Relaxed structures: Pm-3n Mo3Ge(110) on P-6m2 WC(11-20)

2 cells of Mo3Ge(110) on 5 of WC(11-20), with [001] along [1-100]; the film is strained by +2.0% and +1.5% in the plane and −1.1% along its normal. The learned potential PET-MAD placed the film on the substrate, for up to three pairs of terminations. DFT then relaxed up to 6 Å on each side of the interface, with the rest of the substrate held and the rest of the film rigid, and the same atoms of each slab alone.

The interface (40 C, 16 Ge, 48 Mo and 40 W atoms), relaxed in r2SCAN+rVV10:
144
Lattice="0 5.0315 0 -14.1644 0 0 0 0 38.4" pbc="T T F"
C -12.747 0.961 7.131
C -9.914 0.961 7.131
C -7.081 0.961 7.131
C -4.248 0.961 7.131
C -1.415 0.961 7.131
W -11.332 2.423 7.098
W -8.499 2.423 7.098
W -5.666 2.423 7.098
W -2.833 2.423 7.098
W 0 2.423 7.098
W -11.331 0.006 8.395
W -8.498 0.006 8.395
W -5.665 0.006 8.395
W -2.832 0.006 8.395
W 0.001 0.006 8.395
C -12.749 3.365 8.426
C -9.916 3.365 8.426
C -7.083 3.365 8.426
C -4.25 3.365 8.426
C -1.417 3.365 8.426
C -12.75 0.836 9.896
C -9.917 0.836 9.896
C -7.084 0.836 9.896
C -4.251 0.836 9.896
C -1.418 0.836 9.896
W -11.332 2.526 9.896
W -8.499 2.526 9.896
W -5.666 2.526 9.896
W -2.833 2.526 9.896
W 0 2.526 9.896
W -11.331 0 11.341
W -8.498 0 11.341
W -5.665 0 11.341
W -2.832 0 11.341
W 0.001 0 11.341
C -12.75 3.351 11.345
C -9.917 3.351 11.345
C -7.084 3.351 11.345
C -4.252 3.351 11.345
C -1.419 3.351 11.345
C -12.749 0.843 12.78
C -9.912 0.839 12.783
C -7.078 0.84 12.792
C -4.245 0.844 12.801
C -1.425 0.848 12.796
W -11.331 2.515 12.783
W -8.496 2.513 12.794
W -5.662 2.518 12.796
W -2.834 2.524 12.808
W -0.005 2.519 12.795
W -11.329 0.001 14.23
W -0.001 0.006 14.235
C -12.753 3.36 14.224
C -9.901 3.352 14.22
C -7.088 3.358 14.249
W -8.498 5.027 14.24
W -5.664 0.006 14.256
W -2.834 0.02 14.27
C -4.242 3.365 14.261
C -1.424 3.37 14.265
C -9.924 0.836 15.686
C -7.099 0.809 15.733
C -4.241 0.849 15.74
C -12.733 0.858 15.672
C -1.415 0.855 15.746
W -14.162 2.534 15.691
W -11.322 2.518 15.651
W -8.498 2.509 15.711
W -5.675 2.517 15.666
W -2.819 2.549 15.754
C -9.903 3.464 16.924
C -12.734 3.462 16.964
C -4.236 3.457 17.103
W -14.157 5.014 17.09
W -11.311 4.981 17.122
W -2.809 0.075 17.246
C -7.101 3.398 17.213
C -1.445 3.459 17.243
W -8.536 5.025 17.165
W -5.714 4.978 17.157
Mo -12.706 1.938 18.228
Mo -5.507 2.263 18.284
Mo -9.895 2.316 18.496
Mo -2.929 2.608 18.629
Mo -7.503 3.721 19.449
Mo -0.699 3.767 19.43
Mo -7.585 1.142 19.533
Mo -0.749 1.19 19.483
Mo -10.393 0.017 20.038
Mo -3.384 0.122 20.175
Mo -11.947 2.685 20.404
Mo -4.852 2.599 20.55
Ge -12.954 0.105 21.039
Ge -9.37 2.565 21.116
Ge -5.866 0.027 21.192
Ge -2.317 2.601 21.237
Mo -8.663 0.029 21.965
Mo -1.558 0.055 21.993
Mo -13.868 2.601 22.037
Mo -6.824 2.546 22.076
Mo -11.212 1.319 22.857
Mo -4.136 1.296 22.937
Mo -11.227 3.842 22.875
Mo -4.147 3.834 22.932
Mo -6.84 0.043 23.726
Mo -13.882 0.056 23.701
Mo -8.606 2.562 23.753
Mo -1.49 2.573 23.754
Ge -9.469 0.05 24.598
Ge -2.387 0.05 24.598
Ge -13.011 2.567 24.595
Ge -5.929 2.567 24.595
Mo -12.127 0.051 25.457
Mo -5.045 0.051 25.457
Mo -10.359 2.566 25.46
Mo -3.277 2.566 25.46
Mo -7.699 1.311 26.322
Mo -0.616 1.311 26.322
Mo -7.696 3.827 26.322
Mo -0.614 3.827 26.322
Mo -10.369 0.054 27.185
Mo -3.286 0.054 27.185
Mo -12.114 2.568 27.187
Mo -5.032 2.568 27.187
Ge -13.005 0.054 28.027
Ge -5.923 0.054 28.027
Ge -9.471 2.57 28.026
Ge -2.389 2.57 28.026
Mo -8.503 0.052 28.886
Mo -1.421 0.052 28.886
Mo -13.977 2.568 28.886
Mo -6.895 2.568 28.886
Mo -11.24 1.308 29.709
Mo -4.158 1.308 29.709
Mo -11.241 3.825 29.708
Mo -4.159 3.825 29.708
Mo -13.768 0.055 30.597
Mo -6.686 0.055 30.597
Mo -8.707 2.569 30.599
Mo -1.625 2.569 30.599
Ge -9.438 0.052 31.335
Ge -2.356 0.052 31.335
Ge -13.047 2.568 31.33
Ge -5.965 2.568 31.33

The strained slab of Pm-3n Mo3Ge(110) alone (16 Ge and 48 Mo atoms), relaxed in r2SCAN+rVV10:
64
Lattice="0 5.0315 0 -14.1644 0 0 0 0 25.6" pbc="T T F"
Mo -12.337 0.076 6.495
Mo -5.253 0.094 6.494
Mo -10.066 2.62 6.495
Mo -2.985 2.61 6.495
Mo -7.658 1.349 7.357
Mo -0.574 1.348 7.357
Mo -7.664 3.865 7.357
Mo -0.582 3.863 7.358
Mo -10.369 0.101 7.871
Mo -3.287 0.103 7.871
Mo -12.033 2.62 7.872
Mo -4.951 2.619 7.871
Ge -12.95 0.099 8.982
Ge -5.868 0.099 8.981
Ge -9.452 2.614 8.982
Ge -2.37 2.614 8.982
Mo -8.608 0.097 9.739
Mo -1.525 0.096 9.739
Mo -13.796 2.611 9.74
Mo -6.714 2.612 9.739
Mo -11.198 1.352 10.631
Mo -4.116 1.352 10.63
Mo -11.203 3.868 10.629
Mo -4.121 3.868 10.63
Mo -13.895 0.096 11.486
Mo -6.813 0.096 11.485
Mo -8.508 2.612 11.487
Mo -1.425 2.612 11.487
Ge -9.429 0.094 12.331
Ge -2.347 0.094 12.331
Ge -12.971 2.611 12.329
Ge -5.888 2.611 12.329
Mo -12.086 0.095 13.19
Mo -5.004 0.095 13.19
Mo -10.319 2.61 13.193
Mo -3.237 2.61 13.193
Mo -7.658 1.355 14.056
Mo -0.576 1.355 14.056
Mo -7.656 3.871 14.055
Mo -0.574 3.871 14.055
Mo -10.328 0.098 14.918
Mo -3.246 0.098 14.918
Mo -12.074 2.612 14.92
Mo -4.992 2.612 14.92
Ge -12.965 0.098 15.76
Ge -5.883 0.098 15.76
Ge -9.431 2.614 15.759
Ge -2.348 2.614 15.759
Mo -8.463 0.096 16.619
Mo -1.381 0.096 16.619
Mo -13.937 2.612 16.62
Mo -6.855 2.612 16.62
Mo -11.2 1.352 17.442
Mo -4.118 1.352 17.442
Mo -11.201 3.869 17.442
Mo -4.118 3.869 17.442
Mo -13.728 0.099 18.33
Mo -6.646 0.099 18.33
Mo -8.667 2.613 18.332
Mo -1.585 2.613 18.332
Ge -9.398 0.096 19.069
Ge -2.316 0.096 19.069
Ge -13.007 2.612 19.063
Ge -5.924 2.612 19.063

The interface (40 C, 16 Ge, 48 Mo and 40 W atoms), relaxed in r2SCAN+rVV10:
144
Lattice="0 5.0315 0 -14.1644 0 0 0 0 38.4" pbc="T T F"
W -11.332 2.423 6.925
W -8.499 2.423 6.925
W -5.666 2.423 6.925
W -2.833 2.423 6.925
W 0 2.423 6.925
C -12.747 0.961 6.958
C -9.914 0.961 6.958
C -7.081 0.961 6.958
C -4.248 0.961 6.958
C -1.415 0.961 6.958
W -11.331 0.006 8.222
W -8.498 0.006 8.222
W -5.665 0.006 8.222
W -2.832 0.006 8.222
W 0.001 0.006 8.222
C -12.749 3.365 8.254
C -9.916 3.365 8.254
C -7.083 3.365 8.254
C -4.25 3.365 8.254
C -1.417 3.365 8.254
C -12.75 0.836 9.723
C -9.917 0.836 9.723
C -7.084 0.836 9.723
C -4.251 0.836 9.723
C -1.418 0.836 9.723
W -11.332 2.526 9.723
W -8.499 2.526 9.723
W -5.666 2.526 9.723
W -2.833 2.526 9.723
W 0 2.526 9.723
W -11.331 0 11.168
W -8.498 0 11.168
W -5.665 0 11.168
W -2.832 0 11.168
W 0.001 0 11.168
C -12.75 3.351 11.172
C -9.917 3.351 11.172
C -7.084 3.351 11.172
C -4.252 3.351 11.172
C -1.419 3.351 11.172
C -12.759 0.84 12.629
C -9.921 0.844 12.611
C -7.087 0.847 12.594
C -4.239 0.845 12.607
C -1.41 0.843 12.634
W -11.338 2.516 12.632
W -8.503 2.517 12.616
W -5.664 2.52 12.61
W -2.828 2.518 12.638
W -0.003 2.517 12.648
W -8.501 0.008 14.047
W -5.67 0.005 14.016
C -7.088 3.359 14.043
W -2.83 0.003 14.075
W -0.003 0 14.108
C -12.759 3.345 14.112
C -1.417 3.347 14.128
C -9.918 3.354 14.076
C -4.242 3.36 14.069
W -11.334 5.028 14.054
C -7.123 0.877 15.435
C -9.849 0.86 15.511
C -4.259 0.851 15.474
W -11.318 2.508 15.528
W -8.491 2.527 15.53
W -5.692 2.536 15.492
C -12.757 0.812 15.559
C -1.425 0.847 15.59
W -2.838 2.522 15.565
W -0.01 2.515 15.628
W -5.739 0.015 16.793
C -7.092 3.44 16.822
W -11.207 4.979 16.836
C -4.297 3.487 16.887
C -12.769 3.396 17.042
C -9.84 3.387 16.99
W -8.458 5.03 17.014
W -2.837 4.999 16.974
C -1.424 3.403 17.142
W -0.026 5.009 17.051
Ge -4.167 1.97 18.126
Ge -11.37 2.153 18.123
Mo -7.118 2.195 18.401
Mo -14.075 2.354 18.559
Mo -4.745 4.507 18.958
Mo -12.265 4.729 18.996
Mo -9.531 3.455 19.36
Mo -2.144 3.457 19.444
Mo -9.509 0.888 19.555
Mo -2.296 0.891 19.633
Mo -6.9 4.695 20.316
Mo -5.201 2.133 20.443
Mo -12.285 2.207 20.52
Mo -14.037 4.784 20.51
Ge -7.791 2.208 21.184
Ge -0.672 2.238 21.339
Ge -11.256 4.692 21.357
Ge -4.215 4.704 21.396
Mo -8.64 4.711 22.127
Mo -10.421 2.186 22.162
Mo -3.369 2.204 22.156
Mo -1.607 4.716 22.194
Mo -6.041 0.919 23.013
Mo -6.036 3.427 23.009
Mo -13.091 0.937 23.052
Mo -13.09 3.464 23.053
Mo -8.668 2.192 23.879
Mo -1.586 2.192 23.879
Mo -10.432 4.704 23.884
Mo -3.349 4.704 23.884
Ge -11.318 2.19 24.744
Ge -4.236 2.19 24.744
Ge -7.778 4.707 24.742
Ge -0.695 4.707 24.742
Mo -13.976 2.191 25.604
Mo -6.894 2.191 25.604
Mo -12.208 4.705 25.606
Mo -5.126 4.705 25.606
Mo -9.557 0.939 26.459
Mo -2.475 0.939 26.459
Mo -9.559 3.442 26.459
Mo -2.477 3.442 26.459
Mo -13.972 4.707 27.31
Mo -6.89 4.707 27.31
Mo -12.193 2.193 27.353
Mo -5.111 2.193 27.353
Ge -7.811 2.192 28.133
Ge -0.729 2.192 28.133
Ge -11.326 4.709 28.122
Ge -4.244 4.709 28.122
Mo -8.76 4.704 29.024
Mo -1.677 4.704 29.024
Mo -10.403 2.189 29.191
Mo -3.321 2.189 29.191
Mo -13.123 0.903 29.777
Mo -6.041 0.903 29.777
Mo -13.118 3.481 29.777
Mo -6.036 3.481 29.777
Mo -10.541 4.692 30.598
Mo -3.458 4.692 30.598
Mo -8.392 2.185 30.683
Mo -1.31 2.185 30.683
Ge -7.83 4.7 31.48
Ge -0.748 4.7 31.48

The strained slab of Pm-3n Mo3Ge(110) alone (16 Ge and 48 Mo atoms), relaxed in r2SCAN+rVV10:
64
Lattice="0 5.0315 0 -14.1644 0 0 0 0 26.88" pbc="T T F"
Ge -11.479 2.157 6.709
Ge -4.396 2.155 6.71
Mo -14.126 2.158 7.547
Mo -7.044 2.157 7.547
Mo -12.032 4.671 7.477
Mo -4.95 4.669 7.477
Mo -9.682 0.94 8.395
Mo -2.599 0.939 8.395
Mo -9.682 3.384 8.397
Mo -2.6 3.384 8.398
Mo -14.042 4.679 8.95
Mo -6.96 4.68 8.95
Mo -12.395 2.164 9.168
Mo -5.313 2.165 9.168
Ge -7.871 2.163 10.034
Ge -0.789 2.162 10.034
Ge -11.442 4.679 10.041
Ge -4.36 4.679 10.041
Mo -8.721 4.678 10.839
Mo -1.638 4.677 10.839
Mo -10.527 2.161 10.892
Mo -3.445 2.161 10.892
Mo -13.178 0.898 11.733
Mo -6.096 0.898 11.733
Mo -13.178 3.425 11.732
Mo -6.095 3.425 11.732
Mo -8.738 2.164 12.576
Mo -1.656 2.164 12.576
Mo -10.502 4.675 12.58
Mo -3.419 4.675 12.58
Ge -11.388 2.161 13.44
Ge -4.306 2.161 13.44
Ge -7.848 4.678 13.438
Ge -0.765 4.678 13.438
Mo -14.046 2.162 14.3
Mo -6.963 2.162 14.3
Mo -12.278 4.677 14.303
Mo -5.196 4.677 14.303
Mo -9.627 0.91 15.155
Mo -2.545 0.91 15.155
Mo -9.629 3.413 15.156
Mo -2.547 3.413 15.156
Mo -12.263 2.164 16.049
Mo -5.181 2.164 16.049
Mo -14.042 4.678 16.007
Mo -6.96 4.678 16.007
Ge -7.881 2.164 16.83
Ge -0.798 2.164 16.83
Ge -11.396 4.68 16.819
Ge -4.313 4.68 16.819
Mo -8.83 4.675 17.721
Mo -1.747 4.675 17.721
Mo -10.473 2.161 17.888
Mo -3.391 2.161 17.888
Mo -13.193 0.875 18.474
Mo -6.111 0.875 18.474
Mo -13.188 3.453 18.474
Mo -6.105 3.453 18.474
Mo -10.611 4.663 19.295
Mo -3.528 4.663 19.295
Mo -8.461 2.157 19.38
Mo -1.379 2.157 19.38
Ge -7.9 4.671 20.177
Ge -0.818 4.671 20.177
